Relaxed surfaces of LiAlSnTa2WO12 (P-421m)

Miller indices refer to the conventional cell with roughly a = 4.6 Å, c = 18.4 Å. A slab's termination, or an adsorbate's site, needn't be the most stable one. Unless it was free, the lattice is the bulk crystal's, which may come from another functional.

A (001) slab (2 Al, 2 Li, 24 O, 2 Sn, 4 Ta and 2 W atoms), relaxed in r2SCAN:
36
Lattice="4.6532 0 0 0 4.6532 0 0 0 31.9811" pbc="T T F"
Li 2.327 0 7.7
O 0.955 1.371 7.791
O 3.698 3.282 7.791
W 0 2.327 8.89
O 3.311 0.984 9.257
O 1.342 3.669 9.257
Ta 2.327 0 10.529
O 0.919 1.408 10.707
O 3.734 3.246 10.707
Al 0 2.327 12.061
O 3.264 0.938 12.177
O 1.389 3.716 12.177
Ta 2.327 0 13.56
O 0.911 1.416 13.553
O 3.742 3.238 13.553
Sn 0 2.327 15.135
O 3.213 0.886 15.185
O 1.441 3.767 15.185
Sn 2.327 0 16.846
O 0.886 1.441 16.797
O 3.767 3.213 16.797
O 3.238 0.911 18.429
Ta 0 2.327 18.421
O 1.416 3.742 18.429
O 0.938 1.389 19.804
O 3.716 3.264 19.804
Al 2.327 0 19.92
O 3.246 0.919 21.274
O 1.408 3.734 21.274
Ta 0 2.327 21.452
O 0.984 1.342 22.724
O 3.669 3.311 22.724
W 2.327 0 23.091
O 3.282 0.955 24.19
O 1.371 3.698 24.19
Li 0 2.327 24.281

A (110) slab (8 Al, 8 Li, 96 O, 8 Sn, 16 Ta and 8 W atoms), relaxed in r2SCAN:
144
Lattice="6.5807 0 0 0 18.4386 0 0 0 27.5654" pbc="T T F"
O 1.645 11.773 7.214
O 1.645 8.184 7.255
O 1.645 14.614 7.394
O 1.645 2.469 7.536
O 1.645 17.596 7.472
O 1.645 5.298 7.657
Li 1.645 10.012 7.873
W 1.645 6.961 8.481
Ta 1.645 12.976 8.475
Sn 1.645 0.84 8.555
O 3.63 10.439 8.586
O 6.241 10.439 8.586
O 3.729 13.187 8.621
O 6.142 13.187 8.621
O 3.707 16.009 8.648
O 6.164 16.009 8.648
Ta 1.645 16.053 8.569
O 3.736 0.792 8.664
O 6.135 0.792 8.664
Al 1.645 3.832 8.68
O 3.685 3.785 8.732
O 6.186 3.785 8.732
O 3.62 6.674 8.665
O 6.251 6.674 8.665
Sn 4.935 17.581 8.929
Li 4.935 8.498 8.986
W 4.935 11.539 8.978
Al 4.935 14.568 8.978
Ta 4.935 2.378 9.062
Ta 4.935 5.44 9.095
O 1.645 7.887 10.008
O 1.645 17.686 9.992
O 1.645 2.321 10.125
O 1.645 11.859 10.124
O 1.645 14.748 10.05
O 1.645 5.051 10.176
O 4.935 11.657 10.791
O 4.935 14.648 10.803
O 4.935 2.384 10.896
O 4.935 5.239 10.926
O 4.935 8.148 10.894
O 4.935 17.651 10.924
Li 1.645 8.557 11.834
W 1.645 11.415 11.919
Al 1.645 14.539 11.871
Ta 1.645 2.433 12.032
Ta 1.645 5.486 11.996
O 0.319 10.272 11.997
O 2.971 10.272 11.997
Sn 1.645 17.582 11.995
O 0.33 13.184 12.081
O 2.961 13.184 12.081
O 0.348 16.001 12.102
O 2.942 16.001 12.102
O 0.38 0.795 12.172
O 2.911 0.795 12.172
O 0.296 3.79 12.161
O 2.994 3.79 12.161
O 0.226 6.715 12.16
O 3.064 6.715 12.16
Ta 4.935 15.988 12.191
Sn 4.935 0.792 12.31
Al 4.935 3.92 12.335
W 4.935 7.102 12.312
Li 4.935 9.922 12.252
Ta 4.935 12.955 12.285
O 4.935 2.428 13.457
O 4.935 5.329 13.481
O 4.935 14.581 13.468
O 4.935 17.56 13.474
O 4.935 8.308 13.561
O 4.935 11.716 13.633
O 1.645 11.716 13.932
O 1.645 8.308 14.004
O 1.645 2.428 14.109
O 1.645 5.329 14.084
O 1.645 14.581 14.097
O 1.645 17.56 14.091
Al 1.645 3.92 15.23
Sn 1.645 0.792 15.255
W 1.645 7.102 15.254
Li 1.645 9.922 15.313
Ta 1.645 12.955 15.28
O 3.67 0.795 15.393
O 6.201 0.795 15.393
O 3.586 3.79 15.404
O 6.285 3.79 15.404
O 3.517 6.715 15.405
O 6.354 6.715 15.405
Ta 1.645 15.988 15.374
Ta 4.935 2.433 15.533
O 3.62 13.184 15.484
O 6.251 13.184 15.484
O 3.639 16.001 15.464
O 6.232 16.001 15.464
Ta 4.935 5.486 15.569
O 3.61 10.272 15.568
O 6.261 10.272 15.568
W 4.935 11.415 15.646
Sn 4.935 17.582 15.57
Li 4.935 8.557 15.731
Al 4.935 14.539 15.694
O 1.645 5.239 16.639
O 1.645 17.651 16.642
O 1.645 2.384 16.67
O 1.645 8.148 16.672
O 1.645 11.657 16.774
O 1.645 14.648 16.762
O 4.935 2.321 17.44
O 4.935 5.051 17.389
O 4.935 11.859 17.442
O 4.935 14.748 17.515
O 4.935 7.887 17.557
O 4.935 17.686 17.573
Ta 1.645 2.378 18.503
Ta 1.645 5.44 18.47
Li 1.645 8.498 18.58
W 1.645 11.539 18.587
Al 1.645 14.568 18.587
Sn 1.645 17.581 18.636
O 0.394 3.785 18.833
O 2.896 3.785 18.833
O 0.446 0.792 18.901
O 2.845 0.792 18.901
Al 4.935 3.832 18.886
O 0.33 6.674 18.901
O 2.96 6.674 18.901
O 0.439 13.187 18.945
O 2.851 13.187 18.945
O 0.417 16.009 18.917
O 2.873 16.009 18.917
Sn 4.935 0.84 19.01
O 0.339 10.439 18.979
O 2.951 10.439 18.979
Ta 4.935 16.053 18.996
W 4.935 6.961 19.085
Ta 4.935 12.976 19.09
Li 4.935 10.012 19.692
O 4.935 5.298 19.909
O 4.935 2.469 20.029
O 4.935 17.596 20.093
O 4.935 14.614 20.172
O 4.935 8.184 20.311
O 4.935 11.773 20.351

A (100) slab (6 Al, 6 Li, 72 O, 6 Sn, 12 Ta and 6 W atoms), relaxed in r2SCAN:
108
Lattice="4.6532 0 0 0 18.4386 0 0 0 28.509" pbc="T T F"
O 3.603 8.159 7.344
O 3.714 11.897 7.3
O 4.051 14.753 7.345
O 4.024 17.719 7.442
O 4.155 2.591 7.477
O 4.387 5.381 7.514
Li 3.419 10.059 7.703
Sn 4.639 0.956 8.386
W 4.401 6.997 8.361
Ta 4.408 13.099 8.39
Ta 4.532 16.185 8.462
Al 0.07 3.898 8.589
O 1.19 7.847 8.861
O 1.052 11.919 9.198
O 1.067 14.826 9.239
O 1.08 17.754 9.187
O 1.099 2.413 9.386
O 1.105 5.107 9.513
O 3.148 10.274 9.664
O 3.191 13.262 9.794
O 3.272 16.109 9.828
O 3.398 3.857 9.922
O 3.38 6.805 9.897
O 3.338 0.868 9.951
Li 2.236 8.538 10.543
W 2.179 11.402 10.602
Al 2.208 14.596 10.712
Ta 2.418 2.49 10.819
Sn 2.315 17.697 10.779
Ta 2.305 5.517 10.877
O 1.216 10.246 11.489
O 1.308 13.198 11.553
O 1.401 16.073 11.606
O 1.484 0.87 11.71
O 1.467 3.834 11.815
O 1.276 6.771 11.796
O 3.529 11.745 11.964
O 3.664 14.662 12.072
O 3.634 8.212 12.233
O 3.778 17.661 12.187
O 3.802 2.469 12.268
O 3.753 5.302 12.3
Li 4.603 9.887 13.041
Ta 4.568 12.942 12.974
Ta 4.638 15.996 13.047
Sn 0.019 0.857 13.123
Al 0.014 3.924 13.182
W 4.569 7.069 13.162
O 0.947 11.697 13.945
O 0.93 14.603 13.926
O 0.89 17.618 13.959
O 0.911 2.437 14.076
O 0.907 5.283 14.107
O 0.894 8.194 14.083
O 3.22 10.245 14.426
O 3.234 13.156 14.402
O 3.238 16.001 14.433
O 3.216 0.82 14.55
O 3.257 3.836 14.583
O 3.273 6.742 14.564
W 2.242 11.37 15.347
Al 2.34 14.514 15.327
Sn 2.346 17.582 15.386
Ta 2.312 2.443 15.462
Ta 2.242 5.496 15.535
Li 2.276 8.552 15.468
O 1.427 13.137 16.209
O 1.475 15.97 16.241
O 1.452 0.777 16.322
O 1.307 10.227 16.276
O 1.337 3.777 16.437
O 1.202 6.694 16.545
O 3.603 11.668 16.713
O 3.793 14.604 16.694
O 3.811 17.568 16.799
O 3.727 2.366 16.903
O 3.635 5.241 16.956
O 3.543 8.193 17.02
Ta 4.632 12.922 17.632
Sn 4.642 0.742 17.73
Ta 0.091 15.949 17.69
Al 4.535 3.842 17.797
W 4.505 7.037 17.907
Li 4.562 9.9 17.966
O 1.054 11.633 18.612
O 1.071 14.582 18.587
O 1.011 17.571 18.558
O 0.945 2.33 18.681
O 0.864 5.177 18.715
O 0.821 8.165 18.845
O 3.432 13.332 18.996
O 3.426 16.025 19.123
O 3.407 0.685 19.322
O 3.393 3.612 19.27
O 3.378 6.519 19.311
O 3.516 10.592 19.648
Al 2.396 14.541 19.92
Ta 2.205 2.254 20.047
Ta 2.081 5.34 20.119
W 2.074 11.442 20.148
Sn 2.312 17.483 20.123
Li 1.093 8.38 20.806
O 2.061 13.058 20.995
O 1.828 15.847 21.032
O 1.697 0.719 21.067
O 1.725 3.686 21.164
O 1.387 6.542 21.209
O 1.276 10.279 21.165
